Relaxed structures: CaBiS2Br

Films of CaBiS2Br with (010) faces were cut to different thicknesses. Each has the bulk's composition, and bare surfaces. Indices refer to the conventional cell of the ordered crystal (C2/m). The in-plane lattice was held at the bulk's, and all atoms relaxed.

CaBiS2Br (C2/m), relaxed in HSE06:
{"group": "C2/m", "cell": {"a": 13.494, "b": 4.058, "c": 10.17, "beta": 90.64}, "sites": [["Bi", "4i", 0.2166, 0.5, 0.8161], ["Br", "4i", 0.1338, 0.5, 0.4126], ["Ca", "2a", 0, 0, 0], ["Ca", "2c", 0, 0, 0.5], ["S", "4i", 0.0939, 0, 0.7556], ["S", "4i", 0.1448, 0.5, 0.0493]]}

The (010) surface of CaBiS2Br (C2/m), 4.0 Å film, relaxed in HSE06:
20
Lattice="10.1679 0.056 0 0.0716 13.4914 0 0 0 15.0062" pbc="T T F"
S 9.844 2.654 5.947
S 0.396 10.893 5.947
Br 5.935 2.353 5.984
Br 4.304 11.195 5.984
Ca 0 0 6.86
S 7.803 5.968 7.08
S 2.436 7.58 7.08
Ca 5.084 0.028 7.2
Bi 1.957 3.212 7.259
Bi 8.282 10.335 7.259
Bi 8.247 3.589 7.748
Bi 1.993 9.958 7.748
Ca 5.12 6.774 7.806
S 2.401 0.834 7.926
S 7.839 12.713 7.926
Ca 0.036 6.746 8.146
Br 4.268 4.449 9.023
Br 5.971 9.098 9.023
S 0.36 4.147 9.059
S 9.88 9.4 9.059

The (010) surface of CaBiS2Br (C2/m), 4.0 Å film, relaxed in PBEsol:
20
Lattice="9.9578 0.0015 0 -0.0008 13.2384 0 0 0 15.0062" pbc="T T F"
S 9.629 2.568 5.916
S 0.328 10.671 5.916
Br 5.733 2.336 5.964
Br 4.224 10.904 5.964
Ca 0 0 6.832
S 7.59 5.87 7.066
S 2.367 7.37 7.066
Ca 4.979 0.001 7.196
Bi 1.95 3.157 7.286
Bi 8.007 10.083 7.286
Bi 8.008 3.463 7.72
Bi 1.949 9.776 7.72
Ca 4.979 6.62 7.81
S 2.367 0.751 7.94
S 7.59 12.489 7.94
Ca 0 6.619 8.174
Br 4.225 4.285 9.042
Br 5.732 8.955 9.042
S 0.328 4.052 9.091
S 9.629 9.188 9.091

The (010) surface of CaBiS2Br (C2/m), 4.0 Å film, relaxed in r2SCAN:
20
Lattice="10.1271 0.0392 0 0.0493 13.4331 0 0 0 15.0062" pbc="T T F"
S 9.793 2.636 5.929
S 0.384 10.836 5.929
Br 5.87 2.358 5.975
Br 4.307 11.115 5.975
Ca 0 0 6.835
S 7.755 5.952 7.085
S 2.421 7.52 7.085
Ca 5.064 0.02 7.207
Bi 1.963 3.202 7.26
Bi 8.213 10.271 7.26
Bi 8.188 3.554 7.746
Bi 1.988 9.918 7.746
Ca 5.088 6.736 7.799
S 2.396 0.804 7.921
S 7.78 12.668 7.921
Ca 0.025 6.717 8.171
Br 4.282 4.398 9.031
Br 5.894 9.074 9.031
S 0.359 4.12 9.078
S 9.817 9.352 9.078

The (010) surface of CaBiS2Br (C2/m), 6.0 Å film, relaxed in HSE06:
30
Lattice="10.1679 0.056 0 0.0716 13.4914 0 0 0 17.0123" pbc="T T F"
S 9.559 1.936 6.435
S 0.68 11.611 6.435
S 7.695 5.795 6.511
S 2.544 7.752 6.511
Br 6.033 1.962 6.608
Bi 1.512 2.914 6.647
Ca 5.12 6.774 6.615
Bi 8.728 10.633 6.647
Br 4.207 11.585 6.608
Ca 0.036 6.746 6.697
Ca 0 0 8.506
Ca 5.084 0.028 8.506
S 2.46 1.404 8.506
Bi 7.689 4.013 8.506
S 0.435 4.657 8.506
Br 4.563 4.789 8.506
Br 5.677 8.759 8.506
S 9.805 8.891 8.506
Bi 2.55 9.534 8.506
S 7.779 12.143 8.506
Ca 0.036 6.746 10.315
Br 6.033 1.962 10.404
Bi 1.512 2.914 10.365
Ca 5.12 6.774 10.397
Bi 8.728 10.633 10.365
Br 4.207 11.585 10.404
S 7.695 5.795 10.501
S 2.544 7.752 10.501
S 9.559 1.936 10.577
S 0.68 11.611 10.577

The (010) surface of CaBiS2Br (C2/m), 6.0 Å film, relaxed in PBEsol:
30
Lattice="9.9578 0.0015 0 -0.0008 13.2384 0 0 0 17.0123" pbc="T T F"
S 9.258 1.879 6.508
S 7.498 5.6 6.497
S 2.459 7.64 6.497
S 0.699 11.361 6.508
Br 5.899 1.894 6.616
Ca 4.979 6.62 6.649
Br 4.058 11.346 6.616
Bi 1.476 2.879 6.661
Ca 0 6.619 6.672
Bi 8.481 10.361 6.661
Ca 0 0 8.506
Ca 4.979 0.001 8.506
S 2.44 1.342 8.506
Bi 7.537 3.775 8.506
S 0.418 4.599 8.506
Br 4.349 4.648 8.506
Br 5.608 8.592 8.506
S 9.539 8.641 8.506
Bi 2.42 9.465 8.506
S 7.517 11.898 8.506
Ca 0 6.619 10.34
Br 5.899 1.894 10.396
Bi 1.476 2.879 10.351
Ca 4.979 6.62 10.363
Bi 8.481 10.361 10.351
Br 4.058 11.346 10.396
S 9.258 1.879 10.504
S 7.498 5.6 10.516
S 2.459 7.64 10.516
S 0.699 11.361 10.504

The (010) surface of CaBiS2Br (C2/m), 6.0 Å film, relaxed in r2SCAN:
30
Lattice="10.1271 0.0392 0 0.0493 13.4331 0 0 0 17.0123" pbc="T T F"
S 9.514 1.913 6.434
S 0.662 11.56 6.434
S 7.652 5.735 6.5
S 2.525 7.737 6.5
Br 5.995 1.948 6.602
Bi 1.53 2.898 6.635
Ca 5.088 6.736 6.618
Bi 8.647 10.574 6.635
Br 4.181 11.524 6.602
Ca 0.025 6.717 6.685
Ca 0 0 8.506
Ca 5.064 0.02 8.506
S 2.47 1.371 8.506
Bi 7.672 3.945 8.506
S 0.46 4.649 8.506
Br 4.472 4.766 8.506
Br 5.704 8.707 8.506
S 9.717 8.824 8.506
Bi 2.505 9.527 8.506
S 7.706 12.102 8.506
Ca 0.025 6.717 10.327
Br 5.995 1.948 10.41
Bi 1.53 2.898 10.377
Ca 5.088 6.736 10.395
Bi 8.647 10.574 10.377
Br 4.181 11.524 10.41
S 7.652 5.735 10.512
S 2.525 7.737 10.512
S 9.514 1.913 10.579
S 0.662 11.56 10.579

The (010) surface of CaBiS2Br (C2/m), 8.0 Å film, relaxed in HSE06:
40
Lattice="10.1679 0.056 0 0.0716 13.4914 0 0 0 19.0185" pbc="T T F"
S 7.72 5.715 6.114
S 2.519 7.833 6.114
Br 6.016 2.059 6.445
S 9.736 2.123 6.394
S 0.503 11.424 6.394
Br 4.224 11.488 6.445
Ca 0.036 6.746 6.621
Ca 5.12 6.774 6.709
Bi 1.832 3.05 7.05
Bi 8.408 10.497 7.05
Bi 8.13 3.81 7.755
Bi 2.11 9.737 7.755
Ca 5.084 0.028 8.216
Ca 0 0 8.284
S 0.467 4.769 8.441
S 9.773 8.778 8.441
Br 4.276 4.962 8.588
Br 5.963 8.585 8.588
S 2.457 1.273 8.703
S 7.783 12.275 8.703
S 7.747 5.529 10.315
S 2.493 8.018 10.315
Br 5.927 1.839 10.43
Br 4.312 11.708 10.43
S 9.737 2.032 10.577
S 0.502 11.515 10.577
Ca 0.036 6.746 10.734
Ca 5.12 6.774 10.802
Bi 2.074 2.992 11.264
Bi 8.165 10.556 11.264
Bi 8.372 3.751 11.968
Bi 1.867 9.796 11.968
Ca 5.084 0.028 12.309
Ca 0 0 12.398
S 0.467 4.679 12.624
Br 4.188 4.742 12.574
Br 6.052 8.805 12.574
S 9.772 8.869 12.624
S 2.483 1.087 12.905
S 7.756 12.461 12.905

The (010) surface of CaBiS2Br (C2/m), 8.0 Å film, relaxed in PBEsol:
40
Lattice="9.9578 0.0015 0 -0.0008 13.2384 0 0 0 19.0185" pbc="T T F"
S 7.5 5.592 6.174
S 2.457 7.647 6.174
Br 5.788 2.046 6.437
S 9.519 2.036 6.398
S 0.438 11.204 6.398
Br 4.169 11.194 6.437
Ca 0 6.619 6.7
Ca 4.979 6.62 6.793
Bi 1.829 3.014 7.096
Bi 8.128 10.226 7.096
Bi 7.902 3.677 7.828
Bi 2.055 9.563 7.828
Ca 4.979 0.001 8.19
Ca 0 0 8.256
S 0.45 4.69 8.533
S 9.507 8.55 8.533
Br 4.151 4.803 8.664
Br 5.806 8.437 8.664
S 2.435 1.204 8.754
S 7.522 12.036 8.754
S 7.522 5.417 10.265
S 2.435 7.823 10.265
Br 5.806 1.818 10.355
Br 4.151 11.422 10.355
S 9.508 1.931 10.485
S 0.449 11.309 10.485
Ca 0 6.619 10.762
Ca 4.979 6.62 10.829
Bi 2.055 2.944 11.19
Bi 7.902 10.296 11.19
Bi 8.128 3.607 11.923
Bi 1.829 9.633 11.923
Ca 4.979 0.001 12.225
Ca 0 0 12.319
S 0.438 4.584 12.62
Br 4.17 4.575 12.581
Br 5.787 8.665 12.581
S 9.519 8.655 12.62
S 2.458 1.028 12.844
S 7.499 12.212 12.844

The (010) surface of CaBiS2Br (C2/m), 8.0 Å film, relaxed in r2SCAN:
40
Lattice="10.1271 0.0392 0 0.0493 13.4331 0 0 0 19.0185" pbc="T T F"
S 7.663 5.688 6.121
S 2.513 7.784 6.121
Br 5.944 2.057 6.434
S 9.677 2.079 6.398
S 0.499 11.393 6.398
Br 4.232 11.415 6.434
Ca 0.025 6.717 6.615
Ca 5.088 6.736 6.721
Bi 1.828 3.032 7.04
Bi 8.348 10.441 7.04
Bi 8.066 3.775 7.773
Bi 2.111 9.697 7.773
Ca 5.064 0.02 8.214
Ca 0 0 8.305
S 0.47 4.76 8.452
S 9.706 8.713 8.452
Br 4.257 4.915 8.606
Br 5.92 8.557 8.606
S 2.466 1.248 8.704
S 7.71 12.224 8.704
S 7.686 5.508 10.314
S 2.491 7.965 10.314
Br 5.895 1.84 10.413
Br 4.282 11.632 10.413
S 9.682 1.996 10.567
S 0.495 11.476 10.567
Ca 0.025 6.717 10.713
Ca 5.088 6.736 10.804
Bi 2.086 2.981 11.246
Bi 8.09 10.492 11.246
Bi 8.324 3.724 11.979
Bi 1.853 9.748 11.979
Ca 5.064 0.02 12.298
Ca 0 0 12.404
S 0.474 4.677 12.621
Br 4.207 4.699 12.585
Br 5.969 8.774 12.585
S 9.702 8.796 12.621
S 2.488 1.068 12.897
S 7.688 12.404 12.897
